Relaxed structures: amorphous SiO2/HfO2 with an oxide layer of 75% W and 25% Ti

Each slab has the added oxide between SiO2 below and HfO2 above. Learned potentials melted, quenched and relaxed it. DFT then relaxed only its middle, for up to 12 steps.

A slab (Hf24O118Si24Ti2W6), relaxed in r2SCAN:
174
Lattice="10.5 0 0 0 10.5 0 0 0 30" pbc="T T F"
O 9.453 3.037 5.14
O 6.88 1.986 5.15
O 0.9 5.006 5.244
O 8.8 5.603 5.364
O 7.811 8.13 5.385
O 8.746 0.333 5.523
O 3.539 5.602 5.541
O 6.226 5.941 5.643
Si 8.409 1.913 5.726
O 4.389 0.881 5.803
O 4.967 3.49 5.849
Si 9.922 4.499 5.76
O 1.839 7.519 5.754
Si 2.026 5.938 6.007
Si 7.684 6.596 5.987
Si 5.539 1.998 6.073
O 10.185 8.838 6.072
Si 8.664 9.329 6.133
O 2.057 10.131 6.054
Si 4.941 5.082 6.16
Si 1.22 8.806 6.497
Si 3.386 0.126 6.844
O 8.416 2.32 7.297
O 10.035 4.465 7.389
O 3.985 9.291 7.53
O 5.978 1.661 7.619
O 1.813 5.718 7.608
O 7.998 6.759 7.601
O 8.048 9.364 7.653
O 4.933 5.23 7.763
O 3.024 1.074 8.087
O 1.264 8.725 8.118
O 1.68 3.224 8.186
Si 0.859 4.606 8.303
O 5.887 7.891 8.312
Si 7.259 2.281 8.412
Si 7.469 8.053 8.453
Si 4.512 8.521 8.831
Si 2.764 2.365 8.999
O 6.71 3.683 9.057
Si 5.207 4.353 9.097
O 4.142 3.155 9.214
O 3.548 7.333 9.309
O 7.842 1.254 9.546
O 10.107 10.077 9.463
Si 0.756 8.938 9.621
O 0.444 4.944 9.832
O 7.792 8.154 10.025
O 0.252 7.49 10.137
O 4.833 9.524 10.051
Si 9.116 0.569 10.291
O 4.939 5.335 10.369
O 2.159 2.078 10.467
Si 3.837 6.494 10.669
O 1.867 9.345 10.742
O 10.021 1.793 10.807
Si 0.816 6.152 10.861
O 2.399 5.964 11.146
Si 0.962 1.962 11.538
Si 7.792 8.759 11.535
O 8.633 10.139 11.535
Si 4.852 9.102 11.619
O 4.423 7.532 11.763
O 6.361 9.19 12.151
O 0.14 6.171 12.328
Si 2.186 9.855 12.274
O 3.808 10.084 12.351
O 1.301 0.685 12.451
O 0.673 3.226 12.502
O 8.384 7.591 12.464
O 8.601 4.837 12.894
Si 9.197 6.353 13.06
O 1.873 8.884 13.513
Ti 9.74 3.584 13.556
O 2.914 2.223 14.163
O 8.547 2.365 14.2
O 5.912 2.933 14.673
O 9.302 6.541 14.659
O 10.464 4.285 15.089
O 0.788 0.296 15.262
O 4.959 0.649 15.271
W 4.118 2.385 15.344
Hf 1.903 8.99 15.494
O 3.362 7.114 15.572
W 7.401 2.628 15.695
O 0.72 7.485 15.784
O 3.793 4.235 15.893
W 10.43 5.876 16.078
O 7.618 4.229 16.31
O 8.881 1.321 16.443
W 3.768 5.891 16.739
W 0.044 0.762 16.843
O 3.376 9.478 16.811
O 3.54 1.772 16.93
O 5.535 5.987 16.938
Ti 4.703 0.13 17.024
O 1.527 5.455 17.026
O 6.506 1.857 17.071
O 0.993 2.177 17.232
O 9.225 5.877 17.343
O 0.755 9.496 17.26
O 6.075 9.363 17.652
Hf 7.084 5.321 18.366
O 3.367 6.596 18.426
O 8.36 8.019 18.627
O 8.071 3.591 18.759
O 10.299 0.515 18.856
O 4.981 0.841 18.855
O 5.612 4.012 18.941
O 2.789 3.878 18.95
O 2.383 0.481 19.145
O 0.24 3.949 19.098
O 0.569 7.368 19.111
O 7.551 0.25 19.213
O 6.025 7.172 19.211
W 6.891 8.892 19.206
Hf 1.336 9.269 19.225
Hf 6.655 2.135 19.258
Hf 1.526 5.538 19.255
Hf 1.522 2.304 19.351
O 8.228 5.731 20.07
O 3.042 8.872 20.269
Hf 9.278 3.897 20.442
Hf 4.316 7.211 20.428
Hf 9.439 7.361 20.418
Hf 3.945 0.419 20.469
Hf 4.179 3.943 20.484
Hf 9.136 0.402 20.555
O 2.907 5.709 20.731
O 5.548 9.17 20.712
O 2.954 2.211 20.822
O 8.131 2.16 20.762
O 8.156 9.002 20.832
O 0.175 2.108 20.919
O 5.46 2.17 20.932
O 0.185 9.272 20.875
O 0.142 5.645 20.951
O 5.41 5.573 21.039
O 4.308 0.392 22.59
O 9.557 0.39 22.587
O 4.307 3.89 22.591
O 9.556 3.885 22.583
O 4.307 7.39 22.59
O 9.555 7.388 22.583
O 1.588 0.389 22.781
O 6.837 0.394 22.785
O 1.587 3.891 22.778
O 6.836 3.892 22.784
O 1.586 7.389 22.783
O 6.836 7.393 22.79
Hf 0.472 2.139 23.064
Hf 5.722 2.143 23.074
Hf 0.474 5.638 23.065
Hf 5.724 5.642 23.075
Hf 0.474 9.139 23.066
Hf 5.725 9.144 23.073
Hf 3.06 0.389 24.173
Hf 8.311 0.392 24.173
Hf 3.058 3.889 24.173
Hf 8.312 3.889 24.171
Hf 3.06 7.389 24.175
Hf 8.314 7.39 24.174
O 9.61 2.14 24.543
O 4.358 5.641 24.549
O 9.61 5.638 24.54
O 4.358 9.139 24.546
O 9.61 9.135 24.542
O 1.915 2.142 24.59
O 4.357 2.14 24.55
O 7.166 2.143 24.598
O 1.915 5.639 24.595
O 7.168 5.641 24.601
O 1.916 9.14 24.596
O 7.168 9.146 24.6

A slab (Hf24O118Si24Ti2W6), relaxed in r2SCAN:
174
Lattice="10.5 0 0 0 10.5 0 0 0 31" pbc="T T F"
O 8.882 0.385 5.309
O 0.942 1.291 5.402
O 3.593 0.827 5.536
O 0.524 9.231 5.532
O 6.196 0.616 5.621
O 0.556 6.672 5.763
Si 10.387 0.167 5.889
O 2.601 3.229 6.044
Si 2.325 1.642 6.145
O 7.774 2.646 6.102
Si 7.65 1.052 6.155
O 9.667 4.363 6.26
O 2.803 8.039 6.268
Si 1.197 8.036 6.384
Si 4.857 0.524 6.52
O 7.023 5.058 6.525
O 5.389 7.23 6.451
Si 0.125 5.529 6.83
Si 8.195 3.984 6.881
O 4.294 5.002 6.856
Si 5.708 5.776 7.113
Si 4.173 8.086 7.129
O 4.696 9.592 7.221
Si 2.924 4.26 7.259
O 10.269 0.291 7.499
O 1.544 5.079 7.49
O 7.701 0.554 7.707
O 2.305 1.253 7.748
O 4.858 1.587 7.778
O 9.619 6.216 7.924
O 0.794 8.129 7.982
O 8.791 8.791 8.404
Si 8.999 10.402 8.409
O 8.339 3.732 8.478
O 3.883 7.493 8.622
Si 3.509 1.893 8.655
O 3.242 3.494 8.664
O 5.988 5.991 8.7
Si 9.894 7.629 8.66
Si 5.028 6.944 9.631
O 9.285 0.458 9.889
Si 8.518 3.778 10.065
O 3.78 1.504 10.222
O 9.873 7.237 10.225
O 5.96 8.143 10.175
O 10.101 3.783 10.421
O 7.979 5.233 10.62
O 7.828 2.446 10.716
O 1.671 5.355 10.853
O 4.236 6.313 10.865
Si 8.296 0.913 11.092
Si 8.867 6.465 11.234
O 7.173 10.224 11.153
O 3.761 3.875 11.338
Si 3.155 5.339 11.549
Si 6.748 8.693 11.458
Si 4.017 2.33 11.628
Si 0.464 4.543 11.557
O 7.918 7.614 11.858
O 5.548 2.296 12.274
O 9.886 5.652 12.284
O 8.993 0.937 12.519
O 1.004 3.485 12.612
O 5.751 8.709 12.747
O 3.014 1.815 12.772
O 2.883 5.717 13.07
Si 1.751 2.418 13.617
O 7.974 3.984 13.614
O 5.388 4.853 13.588
W 6.27 3.405 13.651
O 0.716 1.229 13.816
Si 9.77 0.56 13.896
O 10.058 9.492 14.076
O 1.603 7.634 14.244
Si 2.102 6.09 14.436
Ti 9.451 5.408 14.518
O 0.721 5.19 14.599
W 5.707 8.86 14.601
O 9.474 7.058 14.871
O 2.155 3.006 15.041
O 5.348 0.017 15.071
O 8.883 1.079 15.131
O 5.819 2.626 15.19
O 7.222 8.389 15.333
Ti 0.481 8.512 15.323
O 4.58 7.803 15.373
O 3.055 5.858 15.662
O 8.597 4.701 16.13
O 1.861 9.704 16.128
O 5.993 5.055 16.664
O 0.893 7.317 16.818
Hf 5.629 1.257 16.896
O 7.702 2.333 16.914
O 9.609 9.577 16.917
O 3.403 1.428 17.017
O 0.215 1.732 17.044
Hf 2.005 2.873 17.042
W 9.129 0.834 17.076
Hf 4.314 6.24 17.139
O 7.219 10.433 17.125
W 7.369 4.091 17.295
O 3.414 4.343 17.536
O 0.439 4.606 17.547
Hf 7.675 8.414 17.484
W 3.007 9.744 17.564
O 9.056 6.926 17.704
O 3.303 8.001 17.699
O 5.948 7.465 17.84
O 4.788 10.11 17.763
W 0.264 6.261 18.115
O 5.686 2.82 18.26
O 8.814 1.026 18.827
O 7.995 4.55 18.887
O 1.857 6.344 19.112
O 2.134 10.066 19.074
O 2.278 2.832 19.174
O 4.912 5.605 19.176
Hf 4.134 3.744 19.258
O 7.607 8.386 19.459
O 10.009 6.378 20.006
Hf 5.87 7.178 19.992
O 10.18 2.895 20.22
O 10.201 9.859 20.266
Hf 9.095 4.482 20.804
O 4.305 8.084 20.77
Hf 9.13 8.274 20.829
Hf 9.192 1.14 20.872
O 3.256 4.509 21.009
O 3.117 1.173 21.138
Hf 1.635 2.84 21.106
Hf 1.68 6.26 21.123
O 7.515 6.439 21.128
Hf 1.666 10.033 21.092
O 7.825 2.9 21.227
O 0.982 8.088 21.436
O 7.908 9.96 21.353
O 0.629 4.669 21.593
O 0.626 1.138 21.695
O 5.227 2.902 22.301
O 5.275 6.344 22.311
O 5.249 9.935 22.438
O 8.693 4.737 22.802
O 8.747 8.036 22.806
Hf 4.246 1.154 22.867
O 8.69 1.219 22.892
Hf 4.281 4.619 22.927
O 2.814 6.411 22.879
Hf 4.35 8.169 22.889
O 2.753 9.764 22.884
O 2.74 2.952 22.957
Hf 7.192 2.897 23.206
Hf 7.192 6.401 23.206
Hf 7.192 9.898 23.209
O 6.302 1.148 23.831
O 6.304 4.649 23.824
O 6.302 8.148 23.833
O 0.278 2.888 23.863
O 0.277 6.394 23.865
O 0.276 9.892 23.874
Hf 9.714 1.146 24.579
Hf 9.716 4.647 24.566
Hf 9.714 8.147 24.575
O 3.355 1.144 24.752
Hf 2.028 2.893 24.799
O 3.357 4.648 24.751
Hf 2.029 6.395 24.801
O 3.359 8.147 24.762
Hf 2.029 9.892 24.805
O 8.5 2.896 24.926
O 8.498 6.391 24.921
O 8.498 9.892 24.932
O 0.989 1.147 25.648
O 0.989 4.641 25.639
O 0.988 8.141 25.646

A slab (Hf24O118Si24Ti2W6), relaxed in r2SCAN:
174
Lattice="10.5 0 0 0 10.5 0 0 0 31" pbc="T T F"
O 8.595 2.858 5.497
O 0.786 3.398 5.673
O 10.207 0.818 5.761
O 5.875 2.416 5.818
O 2.65 5.409 5.835
O 3.262 2.797 5.972
O 3.583 8.041 6.045
O 1.741 9.798 6.037
Si 10.053 2.413 6.099
O 4.184 0.282 6.257
Si 7.246 3.088 6.398
Si 2.167 3.931 6.376
Si 4.482 1.883 6.502
O 9.866 8.601 6.455
O 5.073 6.066 6.609
Si 3.532 6.531 6.649
O 7.477 7.368 6.647
Si 3.209 9.513 6.633
Si 0.245 10.005 6.571
O 7.181 4.684 6.681
Si 6.567 6.095 7.184
Si 8.673 8.107 7.479
O 10.048 2.59 7.709
O 7.49 2.323 7.807
O 2.063 4.099 8.011
O 4.572 2.184 8.091
O 2.935 6.519 8.17
O 3.147 9.309 8.235
O 0.291 10.341 8.161
O 8.343 9.506 8.274
Si 8.811 2.454 8.729
O 8.938 7.068 8.748
O 6.499 6.269 8.805
Si 2.335 5.307 9.081
Si 9.527 10.202 9.171
O 9.027 1.165 9.633
O 8.84 3.788 9.604
Si 4.438 1.766 9.673
Si 7.671 6.795 9.801
Si 3.499 9.255 9.791
O 0.985 5.615 9.914
O 4.022 0.257 10.025
O 3.535 5.064 10.157
O 5.888 2.016 10.382
O 3.248 2.59 10.419
O 4.667 8.316 10.483
O 2.123 8.746 10.504
O 7.39 8.178 10.609
O 9.619 9.463 10.631
O 7.772 5.661 10.954
Si 8.547 4.244 11.118
Si 3.27 3.949 11.308
Si 0.76 5.456 11.53
Si 8.216 9.286 11.477
O 7.458 0.218 11.601
Si 6.804 1.707 11.694
O 7.827 2.985 11.84
O 9.892 4.688 11.896
O 1.911 4.434 12.047
Si 1.905 8.156 12.013
O 0.768 6.993 12.119
Si 4.652 8.142 12.117
O 4.378 3.737 12.446
O 3.271 7.354 12.453
O 4.473 9.635 12.749
O 5.884 7.451 12.923
O 1.832 9.527 12.911
O 5.925 1.706 13.05
O 8.363 8.692 13
O 3.329 1.398 13.323
Si 4.56 2.472 13.452
Si 3.175 10.285 13.493
Ti 7.156 7.922 14.125
O 4.702 3.145 14.899
O 1.526 3.064 15.105
O 3.239 9.929 15.058
O 7.687 6.597 15.277
O 6.433 9.122 15.341
O 0.546 9.16 15.732
O 6.995 4.104 15.899
O 5.94 1.362 16.324
O 2.671 7.616 16.384
W 2.043 9.388 16.474
O 1.836 0.901 16.64
W 5.403 3.48 16.646
W 1.944 2.717 16.713
W 8.12 5.474 16.742
W 5.877 10.162 16.771
O 9.777 5.874 16.859
O 4.685 5.12 16.991
O 9.229 0.985 17.074
O 1.99 4.692 17.131
O 3.702 2.677 17.194
Ti 3.029 6.091 17.363
O 4.304 9.757 17.365
O 8.728 3.645 17.634
O 7.262 6.163 18.118
O 0.718 2.69 18.249
O 6.088 3.062 18.242
O 6.913 9.898 18.202
W 9.385 2.131 18.309
O 1.651 9.409 18.282
O 2.645 6.787 18.948
O 8.118 1.649 19.603
O 10.45 1.075 19.948
O 2.543 1.102 20.082
O 2.557 4.394 20.115
O 7.81 4.529 20.129
O 5.349 7.977 20.055
O 7.904 8.011 20.08
O 5.527 0.986 20.196
O 0.041 4.492 20.155
O 5.313 4.637 20.165
O 0.339 7.987 20.206
Hf 1.287 9.902 20.167
Hf 6.518 2.922 20.317
Hf 1.329 6.11 20.328
Hf 6.744 6.271 20.331
Hf 6.564 9.619 20.251
Hf 1.434 2.786 20.473
O 2.866 9.509 21.358
Hf 4.012 0.991 21.546
Hf 9.185 1.117 21.632
Hf 3.958 4.524 21.612
Hf 9.171 4.539 21.642
Hf 9.315 8.047 21.563
O 8.059 9.962 21.575
O 2.824 6.375 21.689
Hf 4.116 7.952 21.657
O 2.859 2.728 21.939
O 8.014 2.747 21.881
O 8.111 6.313 21.854
O 5.318 2.792 22.017
O 0.095 9.87 22.001
O 0.118 2.729 22.061
O 0.1 6.256 22.077
O 5.409 6.291 22.076
O 5.344 9.712 22.053
O 4.217 1.026 23.727
O 9.467 1.031 23.721
O 4.213 4.529 23.725
O 9.462 4.531 23.722
O 4.215 8.029 23.728
O 9.465 8.023 23.725
O 1.492 1.024 23.923
O 6.744 1.026 23.914
O 1.49 4.526 23.927
O 6.74 4.526 23.915
O 1.492 8.019 23.926
O 6.742 8.026 23.916
Hf 0.378 2.775 24.209
Hf 5.626 2.775 24.206
Hf 0.376 6.272 24.215
Hf 5.626 6.276 24.205
Hf 0.38 9.773 24.208
Hf 5.626 9.776 24.209
Hf 2.963 1.023 25.312
Hf 8.214 1.026 25.304
Hf 2.965 4.523 25.313
Hf 8.21 4.525 25.306
Hf 2.964 8.022 25.315
Hf 8.211 8.024 25.307
O 1.815 2.774 25.739
O 4.257 2.774 25.678
O 7.063 2.775 25.732
O 9.505 2.777 25.677
O 1.817 6.273 25.745
O 4.26 6.276 25.681
O 7.064 6.276 25.73
O 9.505 6.274 25.686
O 1.815 9.771 25.738
O 4.257 9.778 25.684
O 7.065 9.776 25.733
O 9.505 9.778 25.675

A slab (Hf24O118Si24Ti2W6), relaxed in r2SCAN:
174
Lattice="10.5 0 0 0 10.5 0 0 0 30" pbc="T T F"
O 2.804 2.815 5.099
O 8.186 3.61 5.08
O 5.684 2.677 5.246
O 4.209 0.537 5.31
O 9.304 6.249 5.337
O 0.268 4.088 5.42
O 7.726 0.898 5.464
O 0.856 7.983 5.521
Si 4.201 2.12 5.672
O 6.186 9.282 5.742
Si 7.235 2.443 5.755
Si 9.264 4.665 5.753
O 3.549 8.567 5.83
O 8.827 8.846 5.763
Si 1.425 3.113 5.99
Si 9.853 7.605 6.073
Si 4.667 9.713 6.13
Si 7.643 9.903 6.156
O 0.707 1.694 6.384
Si 2.077 8.446 6.505
O 1.689 9.894 7.11
O 4.124 2.274 7.278
O 8.797 4.752 7.308
O 7.365 2.613 7.377
O 1.978 3.761 7.376
Si 0.971 0.713 7.667
O 2.145 7.383 7.738
O 10.065 7.369 7.699
O 4.688 10.034 7.719
O 7.71 10.076 7.766
Si 2.926 2.761 8.245
Si 7.881 3.848 8.295
O 10.11 0.345 8.43
O 1.993 1.491 8.674
Si 0.854 7.152 8.702
Si 8.479 0.285 8.995
O 6.622 4.587 8.956
Si 5.588 0.037 9.079
O 6.953 1.002 9.351
O 0.903 5.703 9.434
O 8.79 3.203 9.495
O 3.562 3.557 9.454
O 5.997 9.132 9.747
O 0.778 8.252 9.908
O 4.514 0.747 10.09
O 6.287 6.712 10.307
O 8.799 10.131 10.419
Si 6.445 5.151 10.471
Si 3.713 3.867 11.02
Si 0.991 5.264 11.011
Si 6.114 8.137 10.979
Si 8.897 3.649 11.073
O 5.154 4.561 11.23
O 10.417 4.11 11.319
O 7.81 4.833 11.285
O 2.473 4.796 11.434
Si 0.787 8.122 11.536
Si 4.585 1.165 11.662
O 3.691 2.496 11.865
O 0.65 6.559 11.893
O 4.761 8.134 11.851
O 7.412 8.454 11.891
Si 8.622 9.525 11.904
O 6.108 1.396 12.122
O 8.52 2.468 12.076
O 2.175 8.68 12.12
O 10.055 8.87 12.251
O 3.939 0.032 12.621
Si 3.652 8.944 12.685
O 8.257 0.129 13.025
Si 7.492 1.573 12.951
O 3.797 8.457 14.226
O 7.156 2.108 14.422
O 10.294 3.527 14.361
O 2.266 4.739 14.552
O 4.718 3.239 14.704
O 0.123 6.366 14.733
O 2.1 2.079 14.86
O 1.26 9.573 14.898
O 9.112 8.664 15.298
W 0.265 4.696 15.49
W 1.46 0.696 15.722
W 3.321 3.815 15.655
O 10.017 0.868 15.793
Hf 0.639 7.877 15.944
Hf 5.977 2.143 16.029
Ti 3.922 8.612 16.011
O 3.295 10.465 16.061
O 7.276 0.19 16.157
O 5.717 8.466 16.39
W 8.932 9.997 16.41
O 9.359 4.627 16.64
O 2.584 7.456 16.566
O 1.579 4.109 16.808
O 4.012 5.099 16.777
O 3.849 2.438 16.942
O 6.446 3.71 16.931
O 0.461 6.502 17.372
O 10.441 9.262 17.421
O 1.55 1.072 17.482
O 5.515 0.825 17.743
Ti 6.195 9.595 17.758
Hf 3.486 0.712 18.042
O 4.04 9.224 17.996
O 8.11 9.372 18.085
Hf 2.308 5.76 18.201
Hf 5.781 5.036 18.282
O 7.382 6.079 18.329
Hf 9.34 5.624 18.431
O 8.009 1.594 18.67
O 4.442 6.524 18.858
O 3.181 4.091 19.281
O 0.63 4.9 19.253
O 8.848 3.96 19.552
O 9.881 7.286 19.639
O 5.993 9.151 19.575
Hf 9.583 9.265 19.632
O 6.263 3.691 19.72
O 2.183 7.231 19.731
O 0.062 0.443 19.819
Hf 3.984 8.266 19.771
O 2.937 10.439 19.89
W 7.638 2.507 20.068
O 6.516 1.265 20.903
Hf 10.409 3.837 20.915
Hf 1.475 0.363 21.13
O 1.434 2.456 21.067
W 3.079 3.832 21.079
O 8.286 9.255 21.114
Hf 0.7 6.903 21.169
O 0.634 8.947 21.34
O 9.042 2.257 21.388
Hf 6.457 9.911 21.447
O 3.957 2.301 21.498
O 1.601 5.037 21.472
O 4.164 5.171 21.534
O 9.648 5.567 21.599
O 4.57 8.936 21.59
O 2.617 0.221 23.172
O 7.869 0.214 23.173
O 2.614 3.71 23.169
O 7.865 3.718 23.172
O 2.619 7.215 23.168
O 7.867 7.214 23.174
O 5.147 0.215 23.363
O 10.394 0.214 23.37
O 5.143 3.713 23.366
O 10.393 3.715 23.368
O 5.145 7.216 23.369
O 10.395 7.213 23.362
Hf 4.028 1.963 23.656
Hf 9.28 1.964 23.656
Hf 4.032 5.464 23.652
Hf 9.279 5.464 23.657
Hf 4.033 8.966 23.654
Hf 9.281 8.963 23.657
Hf 1.367 0.214 24.758
Hf 6.616 0.214 24.756
Hf 1.366 3.713 24.756
Hf 6.613 3.713 24.756
Hf 1.367 7.213 24.751
Hf 6.617 7.213 24.759
O 2.659 1.966 25.132
O 7.908 1.966 25.127
O 2.661 5.463 25.122
O 7.91 5.466 25.131
O 2.661 8.966 25.124
O 7.911 8.964 25.13
O 0.218 1.965 25.184
O 5.467 1.963 25.182
O 0.22 5.467 25.181
O 5.469 5.464 25.181
O 0.22 8.961 25.182
O 5.47 8.968 25.184

A slab (Hf24O118Si24Ti2W6), relaxed in r2SCAN:
174
Lattice="10.5 0 0 0 10.5 0 0 0 30" pbc="T T F"
O 7.322 1.73 5.14
O 6.641 9.567 5.22
O 9.236 10.458 5.249
O 7.495 7.1 5.406
O 0.609 8.67 5.365
O 7.77 4.581 5.458
O 1.306 0.767 5.609
Si 7.697 0.242 5.693
O 10.034 6.24 5.672
O 4.83 7.526 5.808
O 2.22 6.694 5.866
Si 0.179 10.134 5.904
Si 7.357 3.101 6.047
Si 8.454 5.959 6.048
Si 6.352 8.117 5.952
O 3.028 2.708 6.079
O 4.219 4.967 6.168
Si 0.727 7.261 6.166
Si 3.73 6.478 6.433
O 5.844 3.1 6.664
Si 1.938 1.7 6.781
Si 4.263 3.494 6.835
O 8.655 2.882 6.975
O 7.672 0.173 7.327
O 6.643 8.289 7.535
O 0.143 10.117 7.534
O 0.671 2.4 7.582
O 8.443 6.073 7.682
O 0.541 7.594 7.766
O 2.887 0.908 7.867
O 3.634 6.554 8.03
Si 9.725 2.888 8.163
Si 7.491 9.409 8.336
O 3.903 3.24 8.427
Si 0.024 8.908 8.614
O 8.906 8.724 8.723
O 10.012 4.357 8.798
Si 3.612 1.738 9.059
Si 8.884 5.502 9.123
O 4.786 0.712 9.424
O 9.426 1.931 9.426
Si 3.878 6.67 9.591
O 6.945 9.912 9.726
O 7.466 5.178 9.859
O 4.53 8.087 10.048
O 4.865 5.479 10.087
O 0.548 9.252 10.114
O 9.649 6.379 10.23
O 2.816 1.959 10.43
O 2.483 6.597 10.395
Si 5.902 0.328 10.509
Si 6.266 5.512 10.902
O 6.44 1.765 10.959
Si 9.619 1.865 11.038
O 1.74 4.26 11.132
O 9.239 0.335 11.387
Si 5.153 8.23 11.547
Si 10.21 9.546 11.526
Si 2.057 2.752 11.595
O 6.279 7.009 11.623
O 0.596 2.061 11.689
O 8.612 2.968 11.665
Si 2.002 5.742 11.667
O 5.517 9.806 11.734
Si 9.678 6.763 11.791
O 9.221 8.296 11.826
Si 7.034 2.825 12.022
O 6.304 4.278 11.956
O 0.706 6.487 12.273
O 4.027 7.954 12.704
O 0.608 9.652 12.848
O 3.041 2.792 12.925
O 3.074 5.615 12.915
O 8.731 5.961 12.863
O 6.782 2.148 13.448
O 9.318 2.018 14.122
O 1.087 3.77 14.119
W 3.368 7.144 14.27
W 3.125 3.854 14.535
O 10.075 7.44 14.648
O 8.739 10.157 14.639
Ti 7.527 1.086 14.709
Hf 0.052 9.456 14.75
W 8.969 6.011 14.751
O 2.181 8.291 14.814
O 4.903 3.858 14.947
O 9.278 4.308 14.963
O 0.955 0.832 15.078
W 0.193 2.478 15.06
O 4.86 7.404 15.174
O 6.039 0.218 15.254
O 2.845 5.602 15.276
O 7.362 6.4 15.428
O 2.611 2.881 15.862
O 7.434 2.329 16.202
Hf 6.001 3.707 16.741
O 9.855 5.924 16.669
O 10.23 2.512 16.832
Hf 6.12 7.4 16.89
O 9.96 9.12 16.939
Hf 5.861 0.181 17.192
O 5.129 5.574 17.2
O 7.263 9.092 17.202
O 4.946 2.113 17.321
O 4.73 8.973 17.337
O 7.936 4.237 17.644
O 7.863 0.748 17.967
Ti 8.706 2.614 17.954
O 7.828 6.746 18.02
W 8.877 9.682 18.234
W 9.319 5.755 18.346
O 5.696 3.839 18.91
O 10.279 4.16 18.908
O 10.148 0.24 19.02
O 10.447 6.996 19.044
O 5.655 7.319 18.96
O 4.885 0.311 19.1
Hf 4.462 5.557 19.163
Hf 4.297 2.223 19.361
Hf 4.283 8.909 19.401
O 3.08 4.129 19.496
O 3.107 7.005 19.541
O 8.239 2.596 19.71
O 8.301 8.724 19.68
O 2.408 1.751 19.852
O 2.434 9.373 19.985
O 8.138 5.555 20.229
Hf 1.234 3.713 20.345
Hf 1.076 0.334 20.491
Hf 6.983 3.822 20.541
Hf 7.013 7.317 20.492
Hf 1.344 7.453 20.477
O 5.586 5.597 20.899
O 0.214 2.13 21.029
O 5.452 2.38 20.952
O 0.758 5.556 21.013
O 5.521 8.766 20.956
O 0.216 9.02 21.046
O 1.54 0.32 22.622
O 6.789 0.32 22.611
O 1.538 3.818 22.618
O 6.787 3.823 22.611
O 1.54 7.323 22.617
O 6.788 7.319 22.609
O 4.261 0.323 22.804
O 9.514 0.321 22.811
O 4.257 3.82 22.803
O 9.512 3.822 22.811
O 4.262 7.321 22.811
O 9.51 7.324 22.806
Hf 0.129 2.072 23.103
Hf 5.377 2.072 23.09
Hf 0.125 5.574 23.096
Hf 5.375 5.57 23.093
Hf 0.129 9.071 23.102
Hf 5.377 9.073 23.091
Hf 2.796 0.32 24.203
Hf 8.041 0.319 24.197
Hf 2.791 3.819 24.201
Hf 8.038 3.82 24.197
Hf 2.791 7.32 24.202
Hf 8.038 7.32 24.196
O 1.497 2.072 24.579
O 3.941 2.071 24.62
O 6.745 2.073 24.564
O 9.186 2.071 24.624
O 1.493 5.575 24.569
O 3.936 5.567 24.622
O 6.741 5.571 24.568
O 9.183 5.573 24.62
O 1.499 9.07 24.577
O 3.942 9.074 24.62
O 6.745 9.072 24.565
O 9.187 9.069 24.624
